Relaxed structures from a DFT study of interstitial He at the extrinsic stacking fault on (111) in Cu (Fm-3m)

They can include metastable forms and reference structures, such as a clean host or a free molecule. Learned potentials proposed many of the starting structures, and made any amorphous part.

A guest at one site (Cu156He), relaxed in r2SCAN:
157
Lattice="7.5852 -4.3793 0 0 8.7586 0 0 0 26.8477" pbc="T T T"
Cu 5.055 -2.919 2.047
Cu 7.584 -2.92 2.039
Cu 3.791 -0.73 2.043
Cu 6.319 -0.73 2.047
Cu 2.53 1.46 2.039
Cu 5.06 1.461 2.047
Cu 1.265 3.647 2.043
Cu 3.796 3.65 2.047
Cu 6.323 3.649 2.043
Cu 0.001 5.835 2.047
Cu 2.528 5.835 2.047
Cu 1.265 8.026 2.039
Cu 6.32 -3.648 4.097
Cu 5.05 -1.456 4.105
Cu 7.583 -1.461 4.097
Cu 1.265 0.729 4.089
Cu 3.795 0.732 4.097
Cu 6.321 0.729 4.113
Cu 2.532 2.919 4.097
Cu 5.065 2.923 4.105
Cu 1.265 5.1 4.105
Cu 3.793 5.108 4.113
Cu 0.002 7.295 4.097
Cu 2.527 7.295 4.097
Cu 6.305 -2.181 6.146
Cu 2.531 -0.002 6.141
Cu 1.265 2.191 6.141
Cu 3.81 2.198 6.146
Cu 7.584 4.377 6.141
Cu 1.265 6.549 6.146
Cu 5.05 0.007 6.172
Cu 7.583 -0.011 6.172
Cu 6.332 2.191 6.172
Cu 2.532 4.368 6.172
Cu 5.065 4.386 6.172
Cu 3.783 6.571 6.172
Cu 5.043 -2.909 8.232
Cu 7.539 -2.893 8.154
Cu 3.78 -0.723 8.241
Cu 6.305 -0.724 8.232
Cu 2.575 1.486 8.154
Cu 5.071 1.47 8.232
Cu 1.265 3.633 8.241
Cu 3.81 3.655 8.232
Cu 6.334 3.656 8.241
Cu 0.003 5.82 8.232
Cu 2.526 5.82 8.232
Cu 1.265 7.974 8.154
Cu 1.265 0.729 9.964
Cu 6.322 -3.639 10.313
Cu 5.045 -1.454 10.311
Cu 7.576 -1.467 10.313
Cu 3.793 0.74 10.313
Cu 6.321 0.729 10.294
Cu 2.538 2.913 10.313
Cu 5.069 2.926 10.311
Cu 1.265 5.094 10.311
Cu 3.793 5.108 10.294
Cu 0.01 7.293 10.313
Cu 2.519 7.293 10.313
He 1.265 0.729 11.784
Cu 3.771 -0.718 12.392
Cu 6.275 -0.689 12.387
Cu 7.573 1.398 12.387
Cu 5.116 1.478 12.387
Cu 1.265 3.623 12.392
Cu 3.839 3.69 12.387
Cu 6.344 3.661 12.392
Cu 2.542 5.777 12.387
Cu 4.998 5.858 12.387
Cu 7.362 -2.792 12.516
Cu 2.752 1.588 12.516
Cu 1.265 7.77 12.516
Cu 6.275 -2.164 14.537
Cu 0.006 0.002 14.479
Cu 2.523 0.002 14.479
Cu 5.044 0.015 14.472
Cu 7.578 -0.021 14.472
Cu 1.265 2.182 14.479
Cu 3.84 2.216 14.537
Cu 6.342 2.192 14.472
Cu 2.536 4.359 14.472
Cu 5.071 4.395 14.472
Cu 1.265 6.514 14.537
Cu 3.772 6.572 14.472
Cu 7.584 -2.92 16.549
Cu 3.794 -0.731 16.543
Cu 2.53 1.46 16.549
Cu 1.265 3.649 16.543
Cu 6.321 3.648 16.543
Cu 1.265 8.026 16.549
Cu 6.318 -0.723 16.559
Cu 5.065 1.458 16.559
Cu 7.58 1.453 16.559
Cu 3.796 3.656 16.559
Cu 2.534 5.832 16.559
Cu 5.049 5.837 16.559
Cu 6.322 -3.651 18.606
Cu 2.529 -1.46 18.606
Cu 5.056 -1.46 18.61
Cu 1.265 0.729 18.604
Cu 3.792 0.729 18.606
Cu 6.321 0.729 18.615
Cu 0.001 2.918 18.606
Cu 2.528 2.918 18.606
Cu 5.059 2.92 18.61
Cu 1.265 5.106 18.61
Cu 3.793 5.108 18.615
Cu 0 7.299 18.606
Cu 3.792 -2.19 20.667
Cu 6.322 -2.191 20.664
Cu 0.001 -0.001 20.663
Cu 2.528 -0.001 20.663
Cu 5.056 -0.001 20.667
Cu 1.265 2.188 20.663
Cu 3.793 2.189 20.664
Cu 6.322 2.189 20.667
Cu 0.001 4.378 20.667
Cu 2.529 4.378 20.667
Cu 5.058 4.379 20.667
Cu 1.265 6.568 20.664
Cu 5.057 -2.92 22.722
Cu 3.792 -0.73 22.721
Cu 6.321 -0.731 22.722
Cu 0 1.459 22.72
Cu 2.53 1.459 22.72
Cu 5.058 1.46 22.722
Cu 1.265 3.648 22.721
Cu 3.794 3.649 22.722
Cu 6.322 3.649 22.721
Cu 0.001 5.837 22.722
Cu 2.528 5.837 22.722
Cu 1.265 8.027 22.72
Cu 6.322 -3.65 24.778
Cu 5.056 -1.46 24.78
Cu 1.265 0.729 24.776
Cu 3.793 0.73 24.778
Cu 6.321 0.729 24.779
Cu 0 2.918 24.778
Cu 2.529 2.918 24.778
Cu 5.058 2.919 24.78
Cu 1.265 5.107 24.78
Cu 3.793 5.108 24.779
Cu 0.001 7.298 24.778
Cu 2.528 7.298 24.778
Cu 6.32 -2.19 26.836
Cu 2.529 -0.001 26.833
Cu 5.057 0 26.836
Cu 1.265 2.189 26.833
Cu 3.794 2.19 26.836
Cu 6.322 2.188 26.836
Cu 0 4.378 26.836
Cu 2.53 4.378 26.836
Cu 5.057 4.38 26.836
Cu 1.265 6.567 26.836
Cu 3.792 6.568 26.836
Cu 0 8.757 26.833

A guest at one site (Cu156He), relaxed in r2SCAN:
157
Lattice="7.5852 -4.3793 0 0 8.7586 0 0 0 26.8477" pbc="T T T"
Cu 7.584 -2.917 2.031
Cu 3.791 -0.734 2.031
Cu 6.312 -0.726 2.041
Cu 2.529 1.459 2.024
Cu 5.059 1.462 2.031
Cu 1.261 3.648 2.031
Cu 3.797 3.648 2.031
Cu 6.331 3.654 2.041
Cu 0 5.838 2.048
Cu 2.529 5.827 2.041
Cu 5.057 5.838 2.048
Cu 1.267 8.024 2.031
Cu 6.329 -3.642 4.108
Cu 5.046 -1.458 4.108
Cu 7.566 -1.449 4.079
Cu 1.262 0.727 4.073
Cu 3.795 0.727 4.073
Cu 6.314 0.737 4.108
Cu 2.529 2.921 4.073
Cu 5.077 2.93 4.079
Cu 1.261 5.097 4.108
Cu 3.796 5.097 4.108
Cu 0.012 7.3 4.108
Cu 2.529 7.275 4.079
Cu 2.529 -0.062 6.081
Cu 1.212 2.219 6.081
Cu 3.846 2.219 6.081
Cu 6.307 -2.181 6.171
Cu 0.011 0.005 6.177
Cu 5.046 0.005 6.177
Cu 7.569 0.006 6.171
Cu 6.336 2.199 6.171
Cu 2.529 4.366 6.177
Cu 5.073 4.386 6.171
Cu 1.266 6.55 6.171
Cu 3.791 6.55 6.171
Cu 2.529 1.459 7.872
Cu 1.266 -0.731 8.244
Cu 3.791 -0.731 8.244
Cu 6.323 -0.732 8.246
Cu 0.001 1.46 8.244
Cu 5.056 1.46 8.244
Cu 1.264 3.647 8.244
Cu 3.794 3.647 8.244
Cu 6.32 3.647 8.246
Cu 0 5.838 8.227
Cu 2.529 5.84 8.246
Cu 5.057 5.838 8.227
He 2.529 1.459 9.654
Cu 5.095 -1.505 10.32
Cu 2.529 -1.442 10.338
Cu 6.378 0.717 10.32
Cu 0.017 2.909 10.338
Cu 5.04 2.909 10.338
Cu 7.547 2.875 10.32
Cu 6.265 5.097 10.32
Cu 1.246 5.163 10.32
Cu 3.812 5.163 10.32
Cu 1.043 0.601 10.45
Cu 4.015 0.601 10.45
Cu 2.529 3.175 10.45
Cu 7.569 -2.901 12.442
Cu 3.784 -0.755 12.442
Cu 6.306 -0.722 12.409
Cu 2.529 1.459 12.401
Cu 5.073 1.478 12.442
Cu 1.24 3.653 12.442
Cu 3.818 3.653 12.442
Cu 6.337 3.657 12.409
Cu 0 5.838 12.418
Cu 2.529 5.82 12.409
Cu 5.057 5.838 12.418
Cu 1.273 8.004 12.442
Cu 6.317 -2.186 14.485
Cu 0.003 0 14.486
Cu 2.529 0 14.49
Cu 5.055 0 14.486
Cu 7.579 0 14.485
Cu 1.266 2.188 14.49
Cu 3.792 2.188 14.49
Cu 6.325 2.193 14.485
Cu 2.529 4.375 14.486
Cu 5.063 4.379 14.485
Cu 1.267 6.562 14.485
Cu 3.791 6.562 14.485
Cu 3.793 -0.732 16.548
Cu 6.32 -0.73 16.548
Cu -0.001 1.459 16.548
Cu 2.529 1.459 16.548
Cu 5.058 1.459 16.548
Cu 1.264 3.649 16.548
Cu 3.794 3.649 16.548
Cu 6.322 3.649 16.548
Cu 0 5.838 16.548
Cu 2.529 5.837 16.548
Cu 5.057 5.838 16.548
Cu 1.265 8.026 16.548
Cu 6.321 -3.65 18.604
Cu 2.529 -1.461 18.603
Cu 5.057 -1.461 18.604
Cu 1.264 0.729 18.602
Cu 3.793 0.729 18.602
Cu 6.322 0.729 18.604
Cu 0.001 2.918 18.603
Cu 2.529 2.919 18.602
Cu 5.057 2.918 18.603
Cu 1.264 5.108 18.604
Cu 3.793 5.108 18.604
Cu 0.001 7.298 18.604
Cu 6.321 -2.19 20.66
Cu 0.001 -0.001 20.659
Cu 2.529 -0.002 20.658
Cu 5.057 -0.001 20.659
Cu 1.264 2.189 20.658
Cu 3.793 2.189 20.658
Cu 6.322 2.189 20.66
Cu 0 4.378 20.66
Cu 2.529 4.378 20.659
Cu 5.058 4.378 20.66
Cu 1.265 6.567 20.66
Cu 3.793 6.567 20.66
Cu 3.793 -0.731 22.714
Cu 6.321 -0.731 22.716
Cu 0 1.459 22.714
Cu 2.529 1.459 22.712
Cu 5.057 1.459 22.714
Cu 1.264 3.648 22.714
Cu 3.794 3.648 22.714
Cu 6.322 3.649 22.716
Cu 0 5.838 22.715
Cu 2.529 5.837 22.716
Cu 5.057 5.838 22.715
Cu 1.265 8.027 22.714
Cu 6.322 -3.65 24.772
Cu 5.056 -1.461 24.772
Cu 1.265 0.729 24.768
Cu 3.793 0.729 24.768
Cu 6.321 0.73 24.772
Cu -0.001 2.919 24.772
Cu 2.529 2.918 24.768
Cu 5.058 2.919 24.772
Cu 1.264 5.107 24.772
Cu 3.794 5.107 24.772
Cu 0.001 7.297 24.772
Cu 2.529 7.296 24.772
Cu 6.319 -2.189 26.83
Cu 0.003 0 26.826
Cu 2.529 -0.002 26.822
Cu 5.055 0 26.826
Cu 7.582 0 26.83
Cu 1.263 2.189 26.822
Cu 3.794 2.189 26.822
Cu 6.324 2.191 26.83
Cu 2.529 4.376 26.826
Cu 5.06 4.379 26.83
Cu 1.265 6.564 26.83
Cu 3.793 6.564 26.83

A guest at one site (Cu156He), relaxed in r2SCAN:
157
Lattice="7.5852 -4.3793 0 0 8.7586 0 0 0 26.8477" pbc="T T T"
Cu 5.055 -2.919 2.04
Cu 1.265 -0.731 2.037
Cu 3.792 -0.73 2.041
Cu 6.321 -0.733 2.041
Cu 0.001 1.459 2.037
Cu 2.531 1.46 2.04
Cu 5.059 1.46 2.041
Cu 1.265 3.646 2.041
Cu 3.795 3.65 2.041
Cu 6.322 3.649 2.037
Cu 0.001 5.836 2.04
Cu 2.527 5.839 2.041
Cu 6.321 -3.65 4.091
Cu 2.526 -1.459 4.098
Cu 5.05 -1.459 4.099
Cu 1.265 0.729 4.091
Cu 3.798 0.734 4.099
Cu 6.323 0.722 4.099
Cu 0.001 2.915 4.098
Cu 2.536 2.921 4.099
Cu 5.06 2.92 4.098
Cu 1.263 5.101 4.099
Cu 3.788 5.113 4.099
Cu 0.001 7.298 4.091
Cu 6.301 -2.185 6.14
Cu 2.544 0.014 6.14
Cu 1.286 2.194 6.14
Cu 6.327 2.168 6.14
Cu 5.042 4.394 6.14
Cu 1.259 6.547 6.14
Cu 3.783 -2.185 6.174
Cu 0.001 -0.001 6.156
Cu 5.057 -0.001 6.171
Cu 3.804 2.195 6.174
Cu 0.001 4.366 6.174
Cu 2.529 4.378 6.171
Cu 1.349 -0.78 8.123
Cu 0.001 1.556 8.123
Cu 6.237 3.6 8.123
Cu 5.066 -2.926 8.247
Cu 3.803 -0.728 8.24
Cu 6.314 -0.723 8.24
Cu 5.055 1.449 8.24
Cu 2.52 1.454 8.247
Cu 1.272 3.656 8.24
Cu 3.783 3.651 8.24
Cu 0.001 5.849 8.247
Cu 2.532 5.828 8.24
He 0.001 -0.001 9.575
Cu 2.506 -1.448 10.309
Cu 5.02 -1.43 10.324
Cu 3.839 0.746 10.324
Cu 6.313 0.681 10.324
Cu 0.001 2.892 10.309
Cu 2.567 2.95 10.324
Cu 5.08 2.932 10.309
Cu 1.273 5.06 10.324
Cu 3.747 5.125 10.324
Cu 6.136 -3.543 10.454
Cu 1.451 0.836 10.454
Cu 0.001 7.083 10.454
Cu 6.318 -0.75 12.399
Cu 1.261 -0.728 12.416
Cu 3.778 -0.718 12.399
Cu 0.001 1.454 12.416
Cu 5.076 1.466 12.399
Cu 1.268 3.629 12.399
Cu 3.808 3.661 12.399
Cu 6.326 3.651 12.416
Cu 2.51 5.845 12.399
Cu 5.014 -2.895 12.463
Cu 2.572 1.484 12.463
Cu 0.001 5.788 12.463
Cu 3.779 -2.182 14.484
Cu 6.32 -2.192 14.485
Cu 0.001 -0.001 14.483
Cu 2.528 0.001 14.485
Cu 5.057 -0.001 14.466
Cu 1.266 2.187 14.485
Cu 3.807 2.197 14.484
Cu 6.323 2.188 14.485
Cu 0.001 4.362 14.484
Cu 2.529 4.378 14.466
Cu 5.058 4.38 14.485
Cu 1.263 6.568 14.485
Cu 5.055 -2.919 16.545
Cu 1.265 -0.731 16.545
Cu 3.794 -0.729 16.543
Cu 6.319 -0.731 16.543
Cu 0.001 1.459 16.545
Cu 2.531 1.46 16.545
Cu 5.059 1.457 16.543
Cu 1.267 3.648 16.543
Cu 6.321 3.648 16.545
Cu 3.792 3.65 16.543
Cu 0.001 5.835 16.545
Cu 2.528 5.836 16.543
Cu 6.321 -3.65 18.6
Cu 2.53 -1.461 18.6
Cu 5.058 -1.46 18.601
Cu 1.265 0.729 18.6
Cu 3.793 0.729 18.601
Cu 6.321 0.729 18.601
Cu 0.001 2.919 18.6
Cu 2.529 2.919 18.601
Cu 5.057 2.918 18.6
Cu 1.265 5.108 18.601
Cu 3.793 5.108 18.601
Cu 0.001 7.297 18.6
Cu 3.793 -2.191 20.657
Cu 6.321 -2.191 20.658
Cu 0.001 -0.001 20.657
Cu 2.529 -0.001 20.658
Cu 5.057 -0.001 20.659
Cu 1.265 2.189 20.658
Cu 3.793 2.189 20.657
Cu 6.322 2.189 20.658
Cu 0.001 4.379 20.657
Cu 2.529 4.378 20.659
Cu 5.057 4.379 20.658
Cu 1.265 6.568 20.658
Cu 5.057 -2.92 22.715
Cu 1.265 -0.731 22.714
Cu 3.793 -0.731 22.715
Cu 6.322 -0.731 22.715
Cu 0.001 1.459 22.714
Cu 2.529 1.459 22.715
Cu 5.057 1.459 22.715
Cu 1.264 3.649 22.715
Cu 3.793 3.648 22.715
Cu 6.321 3.648 22.714
Cu 0.001 5.838 22.715
Cu 2.529 5.838 22.715
Cu 6.321 -3.65 24.772
Cu 2.529 -1.461 24.773
Cu 5.057 -1.46 24.773
Cu 1.265 0.729 24.772
Cu 3.793 0.729 24.773
Cu 6.321 0.729 24.773
Cu 0.001 2.919 24.773
Cu 2.529 2.919 24.773
Cu 5.057 2.919 24.773
Cu 1.265 5.108 24.773
Cu 3.793 5.108 24.773
Cu 0.001 7.298 24.772
Cu 3.792 -2.19 26.83
Cu 6.321 -2.191 26.83
Cu 0.001 -0.001 26.828
Cu 2.529 0 26.83
Cu 5.057 -0.001 26.831
Cu 1.265 2.188 26.83
Cu 3.794 2.189 26.83
Cu 6.322 2.189 26.83
Cu 0.001 4.377 26.83
Cu 2.529 4.378 26.831
Cu 5.058 4.379 26.83
Cu 1.264 6.568 26.83

A guest at one site (Cu156He), relaxed in r2SCAN:
157
Lattice="7.5852 -4.3793 0 0 8.7586 0 0 0 26.8477" pbc="T T T"
Cu 5.054 -2.919 2.036
Cu 1.265 -0.731 2.03
Cu 3.79 -0.729 2.028
Cu 6.318 -0.729 2.036
Cu 0 1.459 2.03
Cu 2.529 1.459 2.03
Cu 5.06 1.461 2.036
Cu 1.265 3.645 2.028
Cu 3.796 3.65 2.036
Cu 6.325 3.65 2.028
Cu 0 5.834 2.036
Cu 2.529 5.834 2.036
Cu 6.322 -3.648 4.084
Cu 5.04 -1.451 4.088
Cu 7.584 -1.462 4.084
Cu 1.265 0.729 4.088
Cu 3.792 0.731 4.084
Cu 6.321 0.729 4.107
Cu 2.53 2.917 4.084
Cu 5.074 2.928 4.088
Cu 1.265 5.089 4.088
Cu 3.793 5.108 4.107
Cu 0.002 7.297 4.084
Cu 2.527 7.297 4.084
Cu 6.273 -2.163 6.1
Cu 3.841 2.216 6.1
Cu 1.265 6.512 6.1
Cu 0.005 0.002 6.152
Cu 2.524 0.002 6.152
Cu 5.041 0.015 6.169
Cu 7.58 -0.023 6.169
Cu 1.265 2.183 6.152
Cu 6.343 2.195 6.169
Cu 2.534 4.356 6.169
Cu 5.073 4.394 6.169
Cu 3.771 6.574 6.169
Cu 7.364 -2.793 8.114
Cu 2.75 1.586 8.114
Cu 1.265 7.772 8.114
Cu 3.77 -0.718 8.242
Cu 6.275 -0.69 8.247
Cu 7.574 1.398 8.247
Cu 5.116 1.479 8.247
Cu 1.265 3.622 8.242
Cu 3.84 3.689 8.247
Cu 6.345 3.662 8.242
Cu 2.54 5.777 8.247
Cu 4.999 5.858 8.247
He 1.265 0.729 8.859
Cu 6.322 -3.639 10.323
Cu 5.044 -1.453 10.325
Cu 7.576 -1.467 10.323
Cu 3.793 0.74 10.323
Cu 6.321 0.729 10.341
Cu 2.538 2.912 10.323
Cu 5.07 2.926 10.325
Cu 1.265 5.093 10.325
Cu 3.793 5.108 10.341
Cu 0.01 7.292 10.323
Cu 2.519 7.292 10.323
Cu 1.265 0.729 10.672
Cu 5.043 -2.91 12.403
Cu 3.78 -0.724 12.393
Cu 6.305 -0.724 12.403
Cu 5.071 1.47 12.403
Cu 1.265 3.634 12.393
Cu 3.809 3.655 12.403
Cu 6.334 3.656 12.393
Cu 0.003 5.82 12.403
Cu 2.526 5.82 12.403
Cu 7.538 -2.893 12.479
Cu 2.576 1.486 12.479
Cu 1.265 7.973 12.479
Cu 6.306 -2.182 14.491
Cu 2.531 -0.002 14.495
Cu 5.051 0.005 14.468
Cu 7.583 -0.009 14.468
Cu 1.265 2.191 14.495
Cu 3.808 2.197 14.491
Cu 6.33 2.191 14.468
Cu 2.531 4.37 14.468
Cu 5.063 4.384 14.468
Cu 7.583 4.377 14.495
Cu 1.265 6.551 14.491
Cu 3.784 6.57 14.468
Cu 7.583 -2.919 16.547
Cu 3.796 -0.733 16.542
Cu 6.32 -0.728 16.54
Cu 2.531 1.46 16.547
Cu 5.06 1.458 16.54
Cu 7.584 1.456 16.54
Cu 6.318 3.646 16.542
Cu 1.265 3.652 16.542
Cu 3.794 3.651 16.54
Cu 2.53 5.836 16.54
Cu 5.054 5.838 16.54
Cu 1.265 8.025 16.547
Cu 5.058 -1.461 18.598
Cu 1.265 0.729 18.599
Cu 3.794 0.728 18.598
Cu 6.321 0.729 18.598
Cu 0 2.919 18.598
Cu 2.529 2.919 18.598
Cu 5.057 2.918 18.598
Cu 1.265 5.109 18.598
Cu 3.793 5.108 18.598
Cu 6.32 5.108 18.598
Cu 0 7.297 18.598
Cu 2.529 7.297 18.598
Cu 6.322 -2.191 20.654
Cu 2.529 -0.001 20.654
Cu 5.057 -0.001 20.655
Cu 1.265 2.189 20.654
Cu 3.793 2.188 20.654
Cu 6.321 2.188 20.655
Cu 0 4.379 20.655
Cu 2.529 4.379 20.655
Cu 5.057 4.378 20.655
Cu 1.265 6.568 20.654
Cu 3.793 6.568 20.655
Cu 0 8.757 20.654
Cu 5.057 -2.92 22.711
Cu 3.793 -0.731 22.71
Cu 6.321 -0.731 22.711
Cu 0 1.459 22.71
Cu 2.529 1.459 22.71
Cu 5.057 1.46 22.711
Cu 1.265 3.649 22.71
Cu 3.794 3.648 22.711
Cu 6.321 3.648 22.71
Cu 0.001 5.837 22.711
Cu 2.528 5.837 22.711
Cu 1.265 8.027 22.71
Cu 6.321 -3.65 24.767
Cu 5.057 -1.461 24.769
Cu 1.265 0.729 24.765
Cu 3.793 0.729 24.767
Cu 6.321 0.729 24.767
Cu 0 2.918 24.767
Cu 2.529 2.918 24.767
Cu 5.057 2.919 24.769
Cu 1.265 5.108 24.769
Cu 3.793 5.108 24.767
Cu 0.001 7.298 24.767
Cu 2.528 7.298 24.767
Cu 6.321 -2.19 26.825
Cu 0.001 -0.001 26.821
Cu 2.528 -0.001 26.821
Cu 5.057 0 26.824
Cu 1.265 2.188 26.821
Cu 3.794 2.189 26.825
Cu 6.322 2.188 26.824
Cu -0.001 4.378 26.824
Cu 2.53 4.378 26.824
Cu 5.057 4.379 26.824
Cu 1.265 6.567 26.825
Cu 3.792 6.567 26.824

A guest at one site (Cu156He), relaxed in r2SCAN:
157
Lattice="7.5852 -4.3793 0 0 8.7586 0 0 0 26.8477" pbc="T T T"
Cu 3.788 -2.187 0.004
Cu 6.32 -2.191 0.002
Cu 2.527 0.002 0.002
Cu 5.057 0 0.02
Cu 1.265 2.188 0.002
Cu 3.797 2.192 0.004
Cu 6.323 2.19 0.002
Cu 0 4.374 0.004
Cu 2.528 4.379 0.02
Cu 5.058 4.381 0.002
Cu 1.262 6.569 0.002
Cu 0 0 0.349
Cu 5.065 -2.924 2.072
Cu 3.806 -0.738 2.077
Cu 6.322 -0.714 2.077
Cu 2.52 1.455 2.072
Cu 5.043 1.453 2.077
Cu 3.78 3.641 2.077
Cu 1.263 3.665 2.077
Cu 0 5.849 2.072
Cu 2.542 5.832 2.077
Cu 1.312 -0.757 2.157
Cu 0 1.515 2.157
Cu 6.273 3.622 2.157
Cu 5.067 -1.462 4.14
Cu 3.786 0.723 4.14
Cu 6.318 0.74 4.14
Cu 2.519 2.918 4.14
Cu 1.267 5.119 4.14
Cu 3.799 5.102 4.14
Cu 6.319 -3.648 4.17
Cu 2.546 -1.47 4.165
Cu 1.266 0.731 4.17
Cu 0 2.94 4.165
Cu 5.039 2.909 4.165
Cu 0 7.297 4.17
Cu 3.801 -2.194 6.206
Cu 6.323 -2.187 6.214
Cu 0 0 6.22
Cu 2.53 -0.003 6.214
Cu 5.057 0 6.199
Cu 1.263 2.193 6.214
Cu 3.784 2.185 6.206
Cu 6.318 2.19 6.214
Cu 0 4.389 6.206
Cu 2.528 4.379 6.199
Cu 5.055 4.377 6.214
Cu 1.268 6.569 6.214
Cu 5.059 -2.92 8.267
Cu 1.265 -0.73 8.27
Cu 3.795 -0.732 8.263
Cu 6.321 -0.727 8.263
Cu 0 1.461 8.27
Cu 2.527 1.459 8.267
Cu 5.054 1.459 8.263
Cu 3.79 3.648 8.263
Cu 6.32 3.649 8.27
Cu 1.264 3.653 8.263
Cu 0 5.841 8.267
Cu 2.531 5.838 8.263
Cu 6.321 -3.649 10.329
Cu 2.529 -1.46 10.326
Cu 5.058 -1.459 10.326
Cu 1.265 0.73 10.329
Cu 3.793 0.729 10.326
Cu 6.32 0.731 10.326
Cu 0 2.921 10.326
Cu 2.528 2.92 10.326
Cu 5.056 2.919 10.326
Cu 1.265 5.11 10.326
Cu 3.793 5.108 10.326
Cu 0 7.299 10.329
Cu 5.056 -2.919 12.386
Cu 1.265 -0.73 12.386
Cu 3.793 -0.731 12.387
Cu 6.322 -0.729 12.387
Cu 0 1.461 12.386
Cu 2.529 1.46 12.386
Cu 5.056 1.46 12.387
Cu 3.793 3.649 12.387
Cu 6.32 3.649 12.386
Cu 1.264 3.65 12.387
Cu 0 5.838 12.386
Cu 2.529 5.839 12.387
Cu 3.792 -2.189 14.448
Cu 6.32 -2.19 14.446
Cu 0 0 14.444
Cu 2.529 0.001 14.446
Cu 5.057 0 14.445
Cu 1.265 2.19 14.446
Cu 3.793 2.19 14.448
Cu 6.322 2.189 14.446
Cu 0 4.379 14.448
Cu 2.528 4.379 14.445
Cu 5.057 4.38 14.446
Cu 1.264 6.569 14.446
Cu 5.056 -2.919 16.509
Cu 1.264 -0.73 16.505
Cu 3.793 -0.729 16.508
Cu 6.32 -0.73 16.508
Cu 0 1.46 16.505
Cu 2.529 1.46 16.509
Cu 5.058 1.459 16.508
Cu 1.265 3.649 16.508
Cu 6.321 3.65 16.505
Cu 3.793 3.651 16.508
Cu 0 5.838 16.509
Cu 2.527 5.839 16.508
Cu 6.321 -3.649 18.56
Cu 2.525 -1.458 18.559
Cu 5.054 -1.458 18.566
Cu 1.264 0.73 18.56
Cu 3.796 0.732 18.566
Cu 6.321 0.726 18.566
Cu 0 2.916 18.559
Cu 2.532 2.921 18.566
Cu 5.06 2.922 18.559
Cu 1.264 5.106 18.566
Cu 3.789 5.111 18.566
Cu 0 7.299 18.56
Cu 3.776 -2.18 20.618
Cu 6.32 -2.191 20.615
Cu 0 0 20.619
Cu 2.528 0.002 20.615
Cu 5.057 0 20.637
Cu 1.266 2.188 20.615
Cu 3.81 2.2 20.618
Cu 6.323 2.189 20.615
Cu 0 4.36 20.618
Cu 2.528 4.379 20.637
Cu 5.057 4.381 20.615
Cu 1.262 6.569 20.615
Cu 5.009 -2.892 22.63
Cu 2.576 1.488 22.63
Cu 0 5.784 22.63
Cu 6.315 -0.751 22.698
Cu 1.26 -0.727 22.683
Cu 3.777 -0.714 22.698
Cu 0 1.455 22.683
Cu 5.078 1.466 22.698
Cu 1.27 3.628 22.698
Cu 3.808 3.665 22.698
Cu 6.326 3.652 22.683
Cu 2.507 5.845 22.698
Cu 6.098 -3.52 24.646
Cu 1.487 0.859 24.646
Cu 0 7.041 24.646
Cu 2.508 -1.448 24.772
Cu 5.011 -1.418 24.779
Cu 3.851 0.749 24.779
Cu 6.308 0.669 24.779
Cu 0 2.895 24.772
Cu 5.078 2.932 24.772
Cu 2.575 2.961 24.779
Cu 1.277 5.049 24.779
Cu 3.734 5.129 24.779
He 0 0 25.379
